Relaxed structures from a DFT study of an ordered alloy with Ti on 1 of 16 Si sites in Si (Fd-3m); neutral Si15Ti cell of symmetry F-43m, in tension along [111]

They can include metastable forms, forms that only their symmetry keeps from distorting, and reference structures, such as a clean host or a free molecule. Many lattices were held, and may come from another functional.

The crystal with its guest (Si15Ti), relaxed in r2SCAN with its tensile strain held at 1% and its other strains free:
{"group": "R3m", "cell": {"a": 7.75, "c": 19.219}, "sites": [["Si", "3a", 0, 0, 0.1304], ["Si", "3a", 0, 0, 0.5002], ["Si", "3a", 0, 0, 0.6246], ["Si", "9b", 0.0007, 0.5003, 0.1248], ["Si", "9b", 0.0008, 0.5004, 0.5], ["Si", "9b", 0.1671, 0.3341, 0.3337], ["Si", "9b", 0.1733, 0.3465, 0.9561], ["Ti", "3a", 0, 0, 0.001]]}

The crystal with its guest (Si15Ti), relaxed in r2SCAN with its tensile strain held at 2.5% and its other strains free:
{"group": "R3m", "cell": {"a": 7.722, "c": 19.504}, "sites": [["Si", "3a", 0, 0, 0.1304], ["Si", "3a", 0, 0, 0.5005], ["Si", "3a", 0, 0, 0.6243], ["Si", "9b", 0.0007, 0.5003, 0.5003], ["Si", "9b", 0.0007, 0.5004, 0.1245], ["Si", "9b", 0.167, 0.334, 0.334], ["Si", "9b", 0.1726, 0.3453, 0.9553], ["Ti", "3a", 0, 0, 0.0025]]}

The crystal with its guest (Si15Ti), relaxed in r2SCAN with its tensile strain held at 5% and its other strains free:
{"group": "R3m", "cell": {"a": 7.68, "c": 19.98}, "sites": [["Si", "3a", 0, 0, 0.3761], ["Si", "3a", 0, 0, 0.499], ["Si", "3a", 0, 0, 0.8698], ["Si", "9b", 0.0007, 0.5004, 0.999], ["Si", "9b", 0.0101, 0.5051, 0.379], ["Si", "9b", 0.1668, 0.3336, 0.8326], ["Si", "9b", 0.167, 0.3339, 0.2092], ["Ti", "3a", 0, 0, 0.9958]]}

The crystal with its guest (Si15Ti), relaxed in r2SCAN with its tensile strain held at 7.5% and its other strains free:
{"group": "R3m", "cell": {"a": 7.641, "c": 20.456}, "sites": [["Si", "3a", 0, 0, 0.13], ["Si", "3a", 0, 0, 0.5013], ["Si", "3a", 0, 0, 0.6238], ["Si", "9b", 0.0005, 0.5003, 0.1241], ["Si", "9b", 0.1669, 0.3337, 0.8345], ["Si", "9b", 0.167, 0.3339, 0.3346], ["Si", "9b", 0.1709, 0.3417, 0.9533], ["Ti", "3a", 0, 0, 0.0056]]}

The crystal with its guest (Si15Ti), relaxed in r2SCAN with its tensile strain held at 10% and its other strains free:
{"group": "R3m", "cell": {"a": 7.605, "c": 20.931}, "sites": [["Si", "3a", 0, 0, 0.1294], ["Si", "3a", 0, 0, 0.5014], ["Si", "3a", 0, 0, 0.6237], ["Si", "9b", 0.0003, 0.5002, 0.1242], ["Si", "9b", 0.167, 0.334, 0.3347], ["Si", "9b", 0.1673, 0.3346, 0.8348], ["Si", "9b", 0.1701, 0.3402, 0.9526], ["Ti", "3a", 0, 0, 0.0063]]}

The crystal with its guest (Si15Ti), relaxed in r2SCAN with its tensile strain held at 12.5% and its other strains free:
{"group": "R3m", "cell": {"a": 7.574, "c": 21.407}, "sites": [["Si", "3a", 0, 0, 0.1292], ["Si", "3a", 0, 0, 0.5015], ["Si", "3a", 0, 0, 0.6239], ["Si", "9b", 0.0001, 0.5001, 0.1245], ["Si", "9b", 0.1669, 0.3339, 0.3345], ["Si", "9b", 0.1676, 0.3351, 0.8351], ["Si", "9b", 0.1691, 0.3382, 0.952], ["Ti", "3a", 0, 0, 0.0073]]}

The crystal with its guest (Si15Ti), relaxed in r2SCAN with its tensile strain held at 15% and its other strains free:
{"group": "R3m", "cell": {"a": 7.548, "c": 21.883}, "sites": [["Si", "3a", 0, 0, 0.1292], ["Si", "3a", 0, 0, 0.5012], ["Si", "3a", 0, 0, 0.624], ["Si", "9b", 0.1667, 0.3334, 0.4583], ["Si", "9b", 0.1669, 0.3338, 0.334], ["Si", "9b", 0.1678, 0.3356, 0.8353], ["Si", "9b", 0.168, 0.336, 0.9515], ["Ti", "3a", 0, 0, 0.0082]]}

The crystal with its guest (Si15Ti), relaxed in r2SCAN with its tensile strain held at 17.5% and its other strains free:
{"group": "R3m", "cell": {"a": 7.526, "c": 22.358}, "sites": [["Si", "3a", 0, 0, 0.1296], ["Si", "3a", 0, 0, 0.5008], ["Si", "3a", 0, 0, 0.6241], ["Si", "9b", 0.0001, 0.5, 0.6175], ["Si", "9b", 0.0001, 0.5001, 0.9999], ["Si", "9b", 0.167, 0.3339, 0.4591], ["Si", "9b", 0.1679, 0.3359, 0.8354], ["Ti", "3a", 0, 0, 0.0095]]}

The crystal with its guest (Si15Ti), relaxed in r2SCAN with its tensile strain held at 20% and its other strains free:
{"group": "R3m", "cell": {"a": 7.493, "c": 22.834}, "sites": [["Si", "3a", 0, 0, 0.1296], ["Si", "3a", 0, 0, 0.5015], ["Si", "3a", 0, 0, 0.6235], ["Si", "9b", 0.0007, 0.5004, 0.9976], ["Si", "9b", 0.0026, 0.5013, 0.6167], ["Si", "9b", 0.1673, 0.3346, 0.461], ["Si", "9b", 0.1681, 0.3363, 0.8366], ["Ti", "3a", 0, 0, 0.0098]]}

The crystal with its guest (Si15Ti), relaxed in r2SCAN with its tensile strain held at 22.5% and its other strains free:
{"group": "R3m", "cell": {"a": 7.497, "c": 23.31}, "sites": [["Si", "3a", 0, 0, 0.1306], ["Si", "3a", 0, 0, 0.5029], ["Si", "3a", 0, 0, 0.6208], ["Si", "9b", 0.0007, 0.5004, 0.9928], ["Si", "9b", 0.0064, 0.5032, 0.6156], ["Si", "9b", 0.1677, 0.3355, 0.4651], ["Si", "9b", 0.1685, 0.3371, 0.8383], ["Ti", "3a", 0, 0, 0.0103]]}

The crystal with its guest (Si15Ti), relaxed in r2SCAN with its tensile strain held at 18.45% and its other strains free:
{"group": "R3m", "cell": {"a": 7.515, "c": 22.539}, "sites": [["Si", "3a", 0, 0, 0.1295], ["Si", "3a", 0, 0, 0.5012], ["Si", "3a", 0, 0, 0.6238], ["Si", "9b", 0.0003, 0.5002, 0.9989], ["Si", "9b", 0.0008, 0.5004, 0.6172], ["Si", "9b", 0.1671, 0.3342, 0.4599], ["Si", "9b", 0.1681, 0.3362, 0.836], ["Ti", "3a", 0, 0, 0.0094]]}

The crystal with its guest (Si15Ti), relaxed in PBEsol with its tensile strain held at 1% and its other strains free:
{"group": "R3m", "cell": {"a": 7.731, "c": 19.178}, "sites": [["Si", "3a", 0, 0, 0.3755], ["Si", "3a", 0, 0, 0.4997], ["Si", "3a", 0, 0, 0.8697], ["Si", "9b", 0.0013, 0.5006, 0.9995], ["Si", "9b", 0.0122, 0.5061, 0.3773], ["Si", "9b", 0.1671, 0.3342, 0.2086], ["Si", "9b", 0.1674, 0.3349, 0.8335], ["Ti", "3a", 0, 0, 0.9986]]}

The crystal with its guest (Si15Ti), relaxed in PBEsol with its tensile strain held at 2.5% and its other strains free:
{"group": "R3m", "cell": {"a": 7.7, "c": 19.463}, "sites": [["Si", "3a", 0, 0, 0.1304], ["Si", "3a", 0, 0, 0.5007], ["Si", "3a", 0, 0, 0.6242], ["Si", "9b", 0.0009, 0.5005, 0.1244], ["Si", "9b", 0.0014, 0.5007, 0.5002], ["Si", "9b", 0.1672, 0.3344, 0.3342], ["Si", "9b", 0.172, 0.3441, 0.9552], ["Ti", "3a", 0, 0, 0.003]]}

The crystal with its guest (Si15Ti), relaxed in PBEsol with its tensile strain held at 5% and its other strains free:
{"group": "R3m", "cell": {"a": 7.651, "c": 19.938}, "sites": [["Si", "3a", 0, 0, 0.3762], ["Si", "3a", 0, 0, 0.4988], ["Si", "3a", 0, 0, 0.8699], ["Si", "9b", 0.0009, 0.5004, 0.9987], ["Si", "9b", 0.0087, 0.5044, 0.3793], ["Si", "9b", 0.1671, 0.3342, 0.8327], ["Si", "9b", 0.1671, 0.3342, 0.2094], ["Ti", "3a", 0, 0, 0.9952]]}

The crystal with its guest (Si15Ti), relaxed in PBEsol with its tensile strain held at 7.5% and its other strains free:
{"group": "R3m", "cell": {"a": 7.604, "c": 20.413}, "sites": [["Si", "3a", 0, 0, 0.3764], ["Si", "3a", 0, 0, 0.4983], ["Si", "3a", 0, 0, 0.8703], ["Si", "9b", 0.0007, 0.5004, 0.9983], ["Si", "9b", 0.0066, 0.5033, 0.3803], ["Si", "9b", 0.1667, 0.3335, 0.8322], ["Si", "9b", 0.167, 0.3341, 0.2096], ["Ti", "3a", 0, 0, 0.9936]]}

The crystal with its guest (Si15Ti), relaxed in PBEsol with its tensile strain held at 10% and its other strains free:
{"group": "R3m", "cell": {"a": 7.561, "c": 20.887}, "sites": [["Si", "3a", 0, 0, 0.3765], ["Si", "3a", 0, 0, 0.4981], ["Si", "3a", 0, 0, 0.8712], ["Si", "9b", 0.0007, 0.5004, 0.9979], ["Si", "9b", 0.001, 0.5005, 0.4985], ["Si", "9b", 0.005, 0.5025, 0.3812], ["Si", "9b", 0.1669, 0.3338, 0.2095], ["Ti", "3a", 0, 0, 0.993]]}

The crystal with its guest (Si15Ti), relaxed in PBEsol with its tensile strain held at 12.5% and its other strains free:
{"group": "R3m", "cell": {"a": 7.519, "c": 21.362}, "sites": [["Si", "3a", 0, 0, 0.3765], ["Si", "3a", 0, 0, 0.498], ["Si", "3a", 0, 0, 0.8712], ["Si", "9b", 0.0005, 0.5002, 0.998], ["Si", "9b", 0.0015, 0.5007, 0.4981], ["Si", "9b", 0.0023, 0.5011, 0.3819], ["Si", "9b", 0.1668, 0.3336, 0.2096], ["Ti", "3a", 0, 0, 0.9914]]}

The crystal with its guest (Si15Ti), relaxed in PBEsol with its tensile strain held at 15% and its other strains free:
{"group": "R3m", "cell": {"a": 7.478, "c": 21.837}, "sites": [["Si", "3a", 0, 0, 0.1289], ["Si", "3a", 0, 0, 0.502], ["Si", "3a", 0, 0, 0.6235], ["Si", "9b", 0, 0.5, 0.0017], ["Si", "9b", 0.001, 0.5005, 0.6174], ["Si", "9b", 0.1667, 0.3334, 0.4572], ["Si", "9b", 0.1675, 0.335, 0.8356], ["Ti", "3a", 0, 0, 0.0099]]}

The crystal with its guest (Si15Ti), relaxed in PBEsol with its tensile strain held at 17.5% and its other strains free:
{"group": "R3m", "cell": {"a": 7.435, "c": 22.312}, "sites": [["Si", "3a", 0, 0, 0.1291], ["Si", "3a", 0, 0, 0.502], ["Si", "3a", 0, 0, 0.6237], ["Si", "9b", 0.0007, 0.5004, 0.0011], ["Si", "9b", 0.0046, 0.5023, 0.6168], ["Si", "9b", 0.1669, 0.3338, 0.4574], ["Si", "9b", 0.1675, 0.3349, 0.8361], ["Ti", "3a", 0, 0, 0.0112]]}

The crystal with its guest (Si15Ti), relaxed in PBEsol with its tensile strain held at 22.5% and its other strains free:
{"group": "R3m", "cell": {"a": 7.339, "c": 23.261}, "sites": [["Si", "3a", 0, 0, 0.1289], ["Si", "3a", 0, 0, 0.5032], ["Si", "3a", 0, 0, 0.6217], ["Si", "9b", 0.0009, 0.5005, 0.9977], ["Si", "9b", 0.0126, 0.5063, 0.6151], ["Si", "9b", 0.1677, 0.3354, 0.8384], ["Si", "9b", 0.1677, 0.3355, 0.4599], ["Ti", "3a", 0, 0, 0.0127]]}

The crystal with its guest (Si15Ti), relaxed in PBEsol with its tensile strain held at 25% and its other strains free:
{"group": "R3m", "cell": {"a": 7.289, "c": 23.736}, "sites": [["Si", "3a", 0, 0, 0.1308], ["Si", "3a", 0, 0, 0.5047], ["Si", "3a", 0, 0, 0.6146], ["Si", "9b", 0.0209, 0.5104, 0.6143], ["Si", "9b", 0.1675, 0.3351, 0.8417], ["Si", "9b", 0.1676, 0.3352, 0.3259], ["Si", "9b", 0.1689, 0.3379, 0.4632], ["Ti", "3a", 0, 0, 0.0144]]}

The crystal with its guest (Si15Ti), relaxed in PBEsol with its tensile strain held at 20% and its other strains free:
{"group": "R3m", "cell": {"a": 7.37, "c": 22.786}, "sites": [["Si", "3a", 0, 0, 0.129], ["Si", "3a", 0, 0, 0.5028], ["Si", "3a", 0, 0, 0.6229], ["Si", "9b", 0.0013, 0.5006, 0.9998], ["Si", "9b", 0.0095, 0.5048, 0.6159], ["Si", "9b", 0.1672, 0.3344, 0.8373], ["Si", "9b", 0.1672, 0.3345, 0.4581], ["Ti", "3a", 0, 0, 0.0123]]}

The crystal with its guest (Si15Ti), relaxed in PBEsol with its tensile strain held at 18.65% and its other strains free:
{"group": "R3m", "cell": {"a": 7.401, "c": 22.53}, "sites": [["Si", "3a", 0, 0, 0.1289], ["Si", "3a", 0, 0, 0.5023], ["Si", "3a", 0, 0, 0.6235], ["Si", "9b", 0.0011, 0.5006, 0.0007], ["Si", "9b", 0.007, 0.5035, 0.6164], ["Si", "9b", 0.167, 0.3341, 0.4576], ["Si", "9b", 0.1673, 0.3346, 0.8366], ["Ti", "3a", 0, 0, 0.0117]]}

The crystal with its guest (Si15Ti), relaxed in RPBE with its tensile strain held at 1% and its other strains free:
{"group": "R3m", "cell": {"a": 7.833, "c": 19.424}, "sites": [["Si", "3a", 0, 0, 0.1303], ["Si", "3a", 0, 0, 0.5002], ["Si", "3a", 0, 0, 0.6246], ["Si", "9b", 0.0007, 0.5003, 0.1248], ["Si", "9b", 0.0007, 0.5004, 0.5], ["Si", "9b", 0.167, 0.3341, 0.3337], ["Si", "9b", 0.1731, 0.3462, 0.9561], ["Ti", "3a", 0, 0, 0.0011]]}

The crystal with its guest (Si15Ti), relaxed in RPBE with its tensile strain held at 2.5% and its other strains free:
{"group": "R3m", "cell": {"a": 7.806, "c": 19.713}, "sites": [["Si", "3a", 0, 0, 0.1304], ["Si", "3a", 0, 0, 0.5005], ["Si", "3a", 0, 0, 0.6243], ["Si", "9b", 0.0006, 0.5003, 0.5003], ["Si", "9b", 0.0007, 0.5004, 0.1245], ["Si", "9b", 0.1669, 0.3339, 0.3339], ["Si", "9b", 0.1724, 0.3449, 0.9554], ["Ti", "3a", 0, 0, 0.0025]]}

The crystal with its guest (Si15Ti), relaxed in RPBE with its tensile strain held at 5% and its other strains free:
{"group": "R3m", "cell": {"a": 7.764, "c": 20.194}, "sites": [["Si", "3a", 0, 0, 0.1304], ["Si", "3a", 0, 0, 0.5009], ["Si", "3a", 0, 0, 0.6239], ["Si", "9b", 0.0002, 0.5001, 0.5007], ["Si", "9b", 0.0007, 0.5003, 0.1242], ["Si", "9b", 0.1669, 0.3338, 0.3342], ["Si", "9b", 0.1714, 0.3428, 0.9543], ["Ti", "3a", 0, 0, 0.0046]]}

The crystal with its guest (Si15Ti), relaxed in RPBE with its tensile strain held at 7.5% and its other strains free:
{"group": "R3m", "cell": {"a": 7.725, "c": 20.674}, "sites": [["Si", "3a", 0, 0, 0.13], ["Si", "3a", 0, 0, 0.5012], ["Si", "3a", 0, 0, 0.6238], ["Si", "9b", 0.0005, 0.5003, 0.1241], ["Si", "9b", 0.1669, 0.3337, 0.3345], ["Si", "9b", 0.1669, 0.3338, 0.8344], ["Si", "9b", 0.1705, 0.341, 0.9534], ["Ti", "3a", 0, 0, 0.0058]]}

The crystal with its guest (Si15Ti), relaxed in RPBE with its tensile strain held at 10% and its other strains free:
{"group": "R3m", "cell": {"a": 7.691, "c": 21.155}, "sites": [["Si", "3a", 0, 0, 0.1295], ["Si", "3a", 0, 0, 0.5013], ["Si", "3a", 0, 0, 0.6238], ["Si", "9b", 0.0003, 0.5002, 0.1243], ["Si", "9b", 0.1669, 0.3337, 0.3346], ["Si", "9b", 0.1673, 0.3346, 0.8347], ["Si", "9b", 0.1696, 0.3393, 0.9527], ["Ti", "3a", 0, 0, 0.0067]]}

The crystal with its guest (Si15Ti), relaxed in RPBE with its tensile strain held at 12.5% and its other strains free:
{"group": "R3m", "cell": {"a": 7.66, "c": 21.636}, "sites": [["Si", "3a", 0, 0, 0.3761], ["Si", "3a", 0, 0, 0.4987], ["Si", "3a", 0, 0, 0.8705], ["Si", "9b", 0.0002, 0.5001, 0.999], ["Si", "9b", 0.0017, 0.5009, 0.4984], ["Si", "9b", 0.0037, 0.5018, 0.3813], ["Si", "9b", 0.1667, 0.3335, 0.2088], ["Ti", "3a", 0, 0, 0.992]]}

The crystal with its guest (Si15Ti), relaxed in RPBE with its tensile strain held at 15% and its other strains free:
{"group": "R3m", "cell": {"a": 7.634, "c": 22.117}, "sites": [["Si", "3a", 0, 0, 0.376], ["Si", "3a", 0, 0, 0.499], ["Si", "3a", 0, 0, 0.8706], ["Si", "9b", 0.0002, 0.5001, 0.8749], ["Si", "9b", 0.0014, 0.5007, 0.3818], ["Si", "9b", 0.0023, 0.5011, 0.4982], ["Si", "9b", 0.1667, 0.3334, 0.3328], ["Ti", "3a", 0, 0, 0.9912]]}

The crystal with its guest (Si15Ti), relaxed in RPBE with its tensile strain held at 20% and its other strains free:
{"group": "R3m", "cell": {"a": 7.576, "c": 23.078}, "sites": [["Si", "3a", 0, 0, 0.1301], ["Si", "3a", 0, 0, 0.5015], ["Si", "3a", 0, 0, 0.6235], ["Si", "9b", 0.0011, 0.5005, 0.9971], ["Si", "9b", 0.0044, 0.5022, 0.6167], ["Si", "9b", 0.1673, 0.3345, 0.461], ["Si", "9b", 0.1679, 0.3358, 0.8367], ["Ti", "3a", 0, 0, 0.0106]]}

The crystal with its guest (Si15Ti), relaxed in RPBE with its tensile strain held at 22.5% and its other strains free:
{"group": "R3m", "cell": {"a": 7.587, "c": 23.559}, "sites": [["Si", "3a", 0, 0, 0.1312], ["Si", "3a", 0, 0, 0.5036], ["Si", "3a", 0, 0, 0.6194], ["Si", "9b", 0.0008, 0.5004, 0.9907], ["Si", "9b", 0.0092, 0.5046, 0.6154], ["Si", "9b", 0.1679, 0.3357, 0.4666], ["Si", "9b", 0.1684, 0.3369, 0.8389], ["Ti", "3a", 0, 0, 0.0109]]}

The crystal with its guest (Si15Ti), relaxed in RPBE with its tensile strain held at 17.5% and its other strains free:
{"group": "R3m", "cell": {"a": 7.608, "c": 22.598}, "sites": [["Si", "3a", 0, 0, 0.1297], ["Si", "3a", 0, 0, 0.5011], ["Si", "3a", 0, 0, 0.6237], ["Si", "9b", 0.0004, 0.5002, 0.9991], ["Si", "9b", 0.0015, 0.5008, 0.6175], ["Si", "9b", 0.167, 0.3339, 0.4595], ["Si", "9b", 0.1678, 0.3356, 0.8357], ["Ti", "3a", 0, 0, 0.0098]]}
